Relaxed point defects in MgCdZn2Se4 (I-42m)

Each is one defect in a periodic cell, named by the atoms that it adds and removes. Nearby atoms may have rearranged, and its site needn't be the most stable one. Unless it was free, the lattice is the bulk crystal's, which may come from another functional.

One interstitial Ga atom (Cd6GaMg6Se24Zn12, charge +3), relaxed in r2SCAN+rVV10:
49
Lattice="2.8975 -8.6925 -5.8869 2.8975 8.6925 -5.8869 8.6925 -2.8975 5.8869" pbc="T T T"
Zn 8.659 -0.01 -8.861
Zn 5.816 -2.9 -8.818
Zn 5.827 2.887 -8.792
Se 4.325 -4.289 -7.459
Se 7.287 -1.484 -7.491
Se 4.34 1.46 -7.487
Cd 5.764 -5.791 -5.877
Mg 8.706 -2.85 -5.934
Cd 5.835 -0.013 -5.931
Mg 8.705 2.823 -5.91
Mg 3.092 2.884 -5.882
Cd 5.791 5.798 -5.858
Mg 2.897 -8.625 -5.845
Se 7.288 -4.262 -4.351
Se 4.324 -7.247 -4.291
Se 13.137 -4.274 -4.264
Se 4.314 -1.481 -4.348
Se 10.136 -1.51 -4.334
Se 7.265 1.473 -4.324
Se 4.327 4.33 -4.284
Zn 5.591 -3.1 -3.119
Zn 8.701 -0.026 -3.126
Zn 11.622 -2.869 -2.966
Zn 5.828 2.915 -2.989
Zn 8.487 -5.595 -2.772
Zn 3.068 -0.184 -2.769
Se 10.158 -10.193 -1.565
Se 7.228 -7.246 -1.614
Se 10.24 -4.432 -1.633
Se 4.346 1.484 -1.637
Se 7.177 4.418 -1.628
Se 4.381 -4.392 -1.524
Se 1.399 -1.373 -1.535
Se 7.278 -1.365 -1.482
Se 10.095 1.329 -1.478
Cd 8.707 -8.68 0.006
Mg 11.574 -5.852 0.012
Cd 8.677 -3.195 0.004
Mg 5.595 0.025 -0.023
Ga 8.686 -0.008 -0.007
Cd 8.712 3.189 -0.002
Se 10.079 -1.362 1.473
Se 7.302 1.343 1.454
Se 10.178 -7.234 1.623
Se 7.139 -4.455 1.636
Se 4.366 -1.413 1.589
Zn 8.872 -5.626 2.801
Zn 5.779 -2.859 2.947
Zn 8.686 0.002 3.124

One interstitial Ga atom (Cd6GaMg6Se24Zn12, charge -1), loosely relaxed in r2SCAN+rVV10:
49
Lattice="2.8975 -8.6925 -5.8869 2.8975 8.6925 -5.8869 8.6925 -2.8975 5.8869" pbc="T T T"
Zn 5.274 -2.027 -8.214
Se 7.471 -1.344 -7.382
Se 4.341 1.549 -7.445
Se 3.808 -5.428 -7.028
Mg 3.277 -3.041 -6.255
Mg 3.033 -8.155 -6.126
Mg 8.792 -2.885 -5.898
Cd 5.842 0.056 -5.852
Cd 5.606 5.804 -5.874
Cd 6.057 -5.971 -5.786
Mg 2.898 2.922 -5.835
Se 13.176 -3.821 -4.547
Se 4.323 -1.536 -4.413
Se 7.318 -4.246 -4.336
Se 10.11 -1.367 -4.332
Se 7.311 1.53 -4.293
Se 4.274 4.291 -4.192
Se 4.437 -7.284 -4.149
Zn 2.83 -0.122 -3.052
Zn 8.733 -5.769 -3.022
Zn 2.915 -5.732 -2.974
Zn 5.771 -2.873 -2.973
Zn 11.624 -2.761 -3.024
Zn 8.456 5.568 -3.037
Zn 5.975 -8.661 -2.89
Zn 8.695 0.038 -2.931
Zn 5.751 2.842 -2.943
Se 10.338 -4.453 -1.727
Se 4.366 1.249 -1.682
Se 7.316 -7.11 -1.573
Se 4.344 -4.298 -1.563
Se 7.267 -1.479 -1.618
Se 1.318 -1.341 -1.594
Se 10.219 1.421 -1.596
Se 7.179 4.201 -1.497
Cd 8.728 -3.121 -0.151
Mg 5.762 -5.79 -0.071
Mg 5.767 -0.127 -0.095
Cd 8.808 -8.62 0.007
Cd 8.929 2.938 0.155
Se 10.119 -1.565 1.432
Se 7.102 1.39 1.426
Se 10.289 -7.078 1.515
Se 7.181 -4.433 1.516
Se 4.327 -1.468 1.501
Ga 10.298 1.721 2.535
Zn 8.383 -0.316 2.677
Zn 8.71 -5.805 2.884
Se 6.922 -1.619 4.121

One interstitial Ga atom (Cd6GaMg6Se24Zn12, charge -3), loosely relaxed in r2SCAN+rVV10:
49
Lattice="2.8975 -8.6925 -5.8869 2.8975 8.6925 -5.8869 8.6925 -2.8975 5.8869" pbc="T T T"
Zn 5.121 -1.954 -8.135
Se 7.555 -1.402 -7.48
Se 4.212 1.832 -7.45
Se 3.831 -5.218 -6.955
Mg 3.378 -2.804 -6.164
Cd 5.319 -0.296 -6.178
Mg 8.814 -2.87 -5.965
Mg 8.556 2.718 -5.871
Cd 5.623 5.771 -5.826
Cd 6.011 -5.875 -5.719
Se 13.075 -3.753 -4.548
Se 7.064 1.241 -4.46
Se 10.13 -1.368 -4.379
Se 7.329 -4.157 -4.313
Se 4.332 4.203 -4.209
Se 4.408 -7.255 -4.112
Se 4.285 -1.62 -4.035
Ga 1.809 4.723 -3.401
Zn 8.627 0.017 -3.059
Zn 8.691 -5.714 -3.009
Zn 2.885 -5.633 -2.974
Zn 5.815 2.729 -3.014
Zn 11.569 2.858 -2.971
Zn 8.524 5.67 -3.013
Zn 6.003 -8.685 -2.901
Zn 11.647 -2.669 -2.926
Zn 5.839 -2.913 -2.782
Zn 2.817 -0.187 -2.821
Se 10.33 -4.439 -1.744
Se 7.304 -7.104 -1.567
Se 4.347 1.323 -1.591
Se 10.089 1.419 -1.645
Se 7.194 4.214 -1.592
Se 4.365 -4.366 -1.457
Se 7.355 -1.47 -1.521
Se 1.216 -1.39 -1.448
Mg 11.668 -10.999 -0.19
Cd 8.856 -8.641 -0.055
Cd 8.72 -3.247 -0.09
Mg 5.825 -0.054 -0.089
Cd 8.878 2.987 0.131
Mg 11.378 0.095 0.159
Se 4.379 -1.438 1.444
Se 7.076 1.496 1.436
Se 10.251 -7.013 1.478
Se 7.095 -4.515 1.532
Se 10.207 -1.788 1.467
Zn 8.767 -0.052 2.518
Se 7.097 -1.466 3.964

One interstitial Ga atom (Cd6GaMg6Se24Zn12, charge -2, atomic moments summing to 0.5 μB), relaxed in r2SCAN+rVV10:
49
Lattice="2.8975 -8.6925 -5.8869 2.8975 8.6925 -5.8869 8.6925 -2.8975 5.8869" pbc="T T T"
Zn 5.122 -1.926 -8.074
Se 7.538 -1.451 -7.466
Se 4.306 1.673 -7.454
Se 3.823 -5.345 -7.028
Mg 3.313 -2.947 -6.219
Mg 3.011 -8.135 -6.093
Cd 5.675 -0.139 -6.027
Mg 8.841 -2.921 -5.943
Mg 8.621 2.837 -5.926
Cd 5.608 5.797 -5.872
Cd 6.041 -5.933 -5.774
Se 13.151 -3.804 -4.536
Se 7.204 1.383 -4.408
Se 7.319 -4.205 -4.339
Se 10.129 -1.407 -4.349
Se 4.288 -1.556 -4.248
Se 4.326 4.244 -4.217
Se 4.445 -7.278 -4.137
Ga 1.761 4.731 -3.398
Zn 2.92 -5.694 -2.985
Zn 8.692 -5.74 -3.003
Zn 11.656 -2.747 -2.967
Zn 2.805 -0.119 -2.972
Zn 8.682 0.027 -3.022
Zn 5.808 2.79 -2.983
Zn 8.475 5.587 -3.014
Zn 5.988 -8.695 -2.89
Zn 5.79 -2.885 -2.904
Se 10.316 -4.446 -1.723
Se 4.365 1.281 -1.659
Se 10.2 1.403 -1.679
Se 7.301 -7.122 -1.564
Se 7.3 -1.46 -1.604
Se 4.354 -4.322 -1.525
Se 1.27 -1.353 -1.548
Se 7.237 4.139 -1.517
Cd 8.729 -3.132 -0.126
Mg 5.782 -0.107 -0.098
Cd 8.809 -8.639 -0.005
Mg 11.524 0.073 0.063
Cd 8.99 2.86 0.193
Se 7.062 1.423 1.443
Se 10.292 -7.064 1.473
Se 7.153 -4.455 1.513
Se 10.134 -1.588 1.452
Se 4.353 -1.478 1.474
Zn 8.465 -0.206 2.656
Zn 8.717 -5.811 2.861
Se 6.976 -1.572 4.079

One interstitial Ga atom (Cd6GaMg6Se24Zn12, atomic moments summing to 0.5 μB), relaxed in r2SCAN+rVV10:
49
Lattice="2.8975 -8.6925 -5.8869 2.8975 8.6925 -5.8869 8.6925 -2.8975 5.8869" pbc="T T T"
Zn 6.016 -2.389 -8.966
Se 7.428 -1.352 -7.369
Se 4.289 1.58 -7.4
Se 3.794 -5.081 -7.027
Mg 3.014 -8.349 -6.056
Mg 8.775 -2.907 -5.895
Cd 5.766 0.052 -5.886
Cd 5.968 -5.917 -5.815
Se 13.149 -3.924 -4.487
Se 4.322 -1.548 -4.396
Se 7.33 -4.283 -4.339
Se 10.099 -1.434 -4.31
Se 7.288 1.492 -4.32
Se 4.428 4.382 -4.318
Se 4.389 -7.29 -4.194
Zn 8.718 -5.774 -2.971
Zn 5.807 -2.904 -2.996
Zn 11.646 -2.759 -2.966
Zn 2.861 -0.105 -3.042
Zn 8.676 0.012 -2.952
Zn 5.796 2.868 -2.962
Zn 8.518 5.631 -3.04
Zn 5.933 -8.646 -2.904
Zn 2.903 -5.784 -2.928
Zn 11.527 2.919 -2.936
Se 9.893 -10.325 -1.67
Se 10.33 -4.432 -1.691
Se 4.351 1.336 -1.692
Se 7.293 -7.144 -1.555
Se 4.412 -4.364 -1.616
Se 7.231 -1.46 -1.618
Se 1.359 -1.367 -1.603
Se 10.145 1.426 -1.589
Se 7.185 4.266 -1.541
Cd 8.732 -3.037 -0.134
Cd 2.914 -2.847 -0.109
Mg 5.767 -0.051 -0.103
Cd 8.742 -8.664 0.024
Mg 11.581 -5.904 -0.023
Mg 5.779 -5.803 -0.034
Mg 11.543 0.105 0.077
Cd 8.823 2.945 0.106
Se 7.192 -4.397 1.517
Se 10.132 -1.52 1.5
Se 4.366 -1.411 1.525
Se 7.111 1.401 1.49
Se 10.146 -7.176 1.655
Ga 10.223 1.634 2.473
Zn 8.365 -0.314 2.773

One interstitial Ga atom (Cd16GaMg16Se64Zn32, charge +1), relaxed in r2SCAN+rVV10:
129
Lattice="11.59 11.59 0 -11.59 11.59 0 0 11.59 11.7738" pbc="T T T"
Mg -0.005 5.79 0.009
Cd -2.9 8.68 0.007
Cd 2.882 8.676 0.009
Mg -0.008 11.579 0.009
Mg 5.748 11.626 0.032
Cd -8.698 14.47 0.001
Cd 2.895 14.472 0.024
Cd 8.687 14.487 0.011
Mg 5.796 17.388 0.008
Se -1.419 4.385 1.587
Se -4.391 7.202 1.589
Se 1.399 7.197 1.592
Se -7.202 10.182 1.586
Se -1.416 10.172 1.585
Se 4.375 10.168 1.587
Se -10.193 12.998 1.589
Se -4.393 12.986 1.592
Se 1.413 12.976 1.591
Se 7.196 13.002 1.593
Se -1.411 15.897 1.597
Se -7.215 15.968 1.583
Se 4.39 15.969 1.584
Se -4.418 18.796 1.599
Se 1.474 18.797 1.601
Ga -1.491 18.877 1.574
Se -1.435 21.786 1.591
Zn 2.882 5.785 2.946
Zn -0.012 8.682 2.949
Zn -8.666 11.622 2.925
Zn -2.898 11.573 2.948
Zn -5.83 14.455 2.928
Zn 11.577 14.493 2.947
Zn 8.685 17.383 2.949
Zn 5.798 20.276 2.947
Zn 5.758 8.707 2.981
Zn 2.899 11.575 2.961
Zn 8.661 11.616 2.978
Zn 0.024 14.426 2.984
Zn 5.785 14.486 2.958
Zn -3.008 17.217 3.044
Zn 2.944 17.36 2.978
Zn 0.156 20.402 3.044
Se -1.497 7.278 4.313
Se -4.311 10.096 4.307
Se 1.482 10.092 4.308
Se -7.287 13.076 4.326
Se -1.49 13.052 4.325
Se 4.306 13.068 4.314
Se -10.113 15.894 4.308
Se 1.503 15.877 4.307
Se 7.275 15.895 4.306
Se -7.302 18.866 4.316
Se 4.319 18.87 4.322
Se -4.317 21.691 4.317
Se -1.499 24.675 4.315
Se -4.384 15.828 4.385
Se -1.463 18.847 4.353
Se 1.55 21.771 4.384
Mg 2.887 8.696 5.894
Cd 0.007 11.568 5.898
Mg -2.876 14.455 5.917
Mg 2.904 14.47 5.901
Mg 8.673 14.488 5.89
Cd 0.053 17.314 5.945
Cd -5.833 17.41 5.929
Cd 5.789 17.362 5.892
Cd 11.58 17.378 5.886
Mg -2.918 20.297 5.906
Mg 2.916 20.256 5.915
Mg 8.683 20.276 5.886
Cd -5.808 23.175 5.904
Cd -0.044 23.207 5.93
Cd 5.796 23.162 5.888
Mg 2.884 26.083 5.89
Se -1.504 10.101 7.469
Se -4.33 13.086 7.468
Se 1.483 13.069 7.472
Se -7.298 15.89 7.479
Se -1.492 15.882 7.492
Se 4.302 15.887 7.477
Se -10.11 18.869 7.464
Se -4.301 18.87 7.477
Se 1.49 18.865 7.485
Se 7.267 18.869 7.462
Se -7.289 21.684 7.476
Se -1.495 21.675 7.482
Se 4.287 21.702 7.471
Se -4.312 24.66 7.471
Se 1.485 24.672 7.474
Se -1.496 27.478 7.463
Zn -0.001 8.699 8.806
Zn -2.885 11.625 8.8
Zn 0.01 14.472 8.847
Zn -8.686 17.401 8.819
Zn -2.899 17.379 8.849
Zn 2.898 17.365 8.843
Zn 8.669 17.364 8.798
Zn -5.793 20.285 8.834
Zn -0.001 20.272 8.849
Zn 5.751 20.256 8.797
Zn -8.697 23.173 8.831
Zn -2.912 23.168 8.832
Zn 2.878 23.18 8.843
Zn -5.805 26.06 8.831
Zn -0.023 26.06 8.819
Zn 5.786 26.087 8.846
Se 7.1 21.865 10.113
Se -1.416 12.996 10.205
Se -4.389 15.974 10.205
Se 1.407 15.967 10.207
Se -7.197 18.788 10.189
Se -1.411 18.788 10.201
Se 4.38 18.788 10.203
Se -10.191 21.763 10.193
Se -4.386 21.763 10.201
Se 1.405 21.764 10.205
Se -7.211 24.579 10.195
Se -1.41 24.572 10.189
Se 4.366 24.6 10.193
Se 1.44 27.528 10.159
Se -4.389 27.557 10.191
Se -1.434 30.387 10.157
Cd 8.544 20.389 11.601
Cd -8.655 20.308 11.742
Cd -2.931 26.026 11.746
Mg 0.058 28.908 11.708
Mg 0.009 11.597 11.767
Mg 5.775 17.357 11.764
Mg -5.796 23.176 11.771

One interstitial Ga atom (Cd16GaMg16Se64Zn32, charge +2, atomic moments summing to 0.7 μB), relaxed in r2SCAN+rVV10:
129
Lattice="11.59 11.59 0 -11.59 11.59 0 0 11.59 11.7738" pbc="T T T"
Mg 0.006 0.03 0.008
Cd 2.857 2.885 0.003
Mg -5.787 5.79 0.004
Mg -0.015 5.792 0
Mg 5.618 5.796 0
Cd -8.657 8.683 0.009
Cd -2.901 8.672 0.002
Cd 8.696 8.914 0
Mg -5.806 11.555 0.006
Cd 2.933 14.473 0.001
Cd 8.69 14.488 0.003
Ga -2.904 17.376 0
Mg 0.169 17.382 0.004
Se 4.358 10.194 1.549
Se -1.414 4.381 1.581
Se -4.388 7.199 1.587
Se 1.395 7.199 1.585
Se -7.204 10.172 1.6
Se -1.416 10.173 1.576
Se -10.184 12.998 1.604
Se -4.42 12.961 1.62
Se 1.421 12.979 1.554
Se 7.2 12.999 1.581
Se -7.241 15.949 1.603
Se -1.41 15.961 1.562
Se 4.39 15.97 1.583
Se -4.393 18.811 1.559
Se 1.44 18.811 1.612
Se -1.381 21.803 1.618
Zn 2.862 5.788 2.947
Zn -0.013 8.685 2.943
Zn 5.793 14.48 2.946
Zn 11.575 14.49 2.948
Zn 8.689 17.376 2.936
Zn 5.672 8.811 3.04
Zn -2.891 11.551 2.957
Zn 2.89 11.585 2.956
Zn 8.681 11.622 2.955
Zn 0.107 14.367 3.041
Zn -5.824 14.472 2.956
Zn 2.928 17.375 2.954
Zn 0.021 20.286 2.96
Zn 5.802 20.267 2.951
Zn 2.897 23.173 2.951
Zn -2.904 17.384 3.092
Se -1.495 7.278 4.304
Se -4.309 10.092 4.317
Se 1.483 10.092 4.304
Se -7.288 13.069 4.319
Se -1.501 13.068 4.313
Se 4.302 13.074 4.307
Se -10.108 15.889 4.314
Se -4.33 15.878 4.317
Se 1.487 15.906 4.31
Se 7.284 15.889 4.301
Se -7.29 18.851 4.309
Se -1.474 18.885 4.323
Se 4.31 18.869 4.319
Se -4.301 21.694 4.305
Se 1.491 21.691 4.317
Se -1.49 24.669 4.32
Cd -0.005 5.795 5.866
Mg -2.891 8.688 5.876
Mg 2.893 8.691 5.888
Cd 0.007 11.58 5.889
Cd 5.778 11.579 5.888
Mg -2.895 14.488 5.901
Mg 2.891 14.479 5.888
Mg 8.683 14.485 5.877
Cd -5.797 17.384 5.912
Cd -0.007 17.368 5.911
Cd 5.796 17.366 5.867
Mg -2.91 20.279 5.901
Mg 2.896 20.277 5.89
Cd -0.006 23.17 5.889
Cd 5.796 23.171 5.889
Mg 2.895 26.075 5.89
Se -1.499 10.101 7.472
Se -4.309 13.078 7.458
Se 1.482 13.076 7.471
Se -7.281 15.887 7.465
Se -1.499 15.892 7.477
Se 4.297 15.906 7.465
Se -10.101 18.85 7.469
Se -4.309 18.87 7.473
Se 1.478 18.872 7.459
Se 7.263 18.885 7.455
Se -7.289 21.682 7.473
Se -1.495 21.683 7.46
Se 4.301 21.692 7.463
Se -4.303 24.656 7.464
Se 1.488 24.659 7.459
Se -1.471 27.466 7.46
Zn 0.114 8.804 8.741
Zn 5.672 14.361 8.731
Zn 8.687 17.377 8.684
Zn -2.889 11.621 8.822
Zn 2.888 11.58 8.82
Zn -5.785 14.487 8.832
Zn -0.009 14.484 8.832
Zn -8.663 17.376 8.832
Zn -2.905 17.379 8.842
Zn 2.86 17.377 8.824
Zn -5.794 20.275 8.834
Zn -0.015 20.268 8.827
Zn 5.771 20.288 8.82
Zn -2.913 23.14 8.822
Zn 2.891 23.171 8.828
Zn 0.024 26.061 8.823
Se -1.411 12.999 10.198
Se -4.387 15.97 10.197
Se 1.398 15.972 10.194
Se -7.198 18.787 10.194
Se -1.415 18.79 10.191
Se 4.347 18.815 10.166
Se -10.163 21.779 10.231
Se -4.388 21.762 10.2
Se 1.401 21.763 10.178
Se 7.175 21.803 10.161
Se -7.229 24.565 10.221
Se -1.384 24.553 10.157
Se 4.384 24.586 10.175
Se -4.401 27.55 10.212
Se 1.441 27.537 10.176
Se -1.408 30.395 10.215
Cd 2.854 20.275 11.77
Mg 0.001 23.146 11.77
Mg 5.785 23.208 11.771
Cd -2.906 25.848 11.773
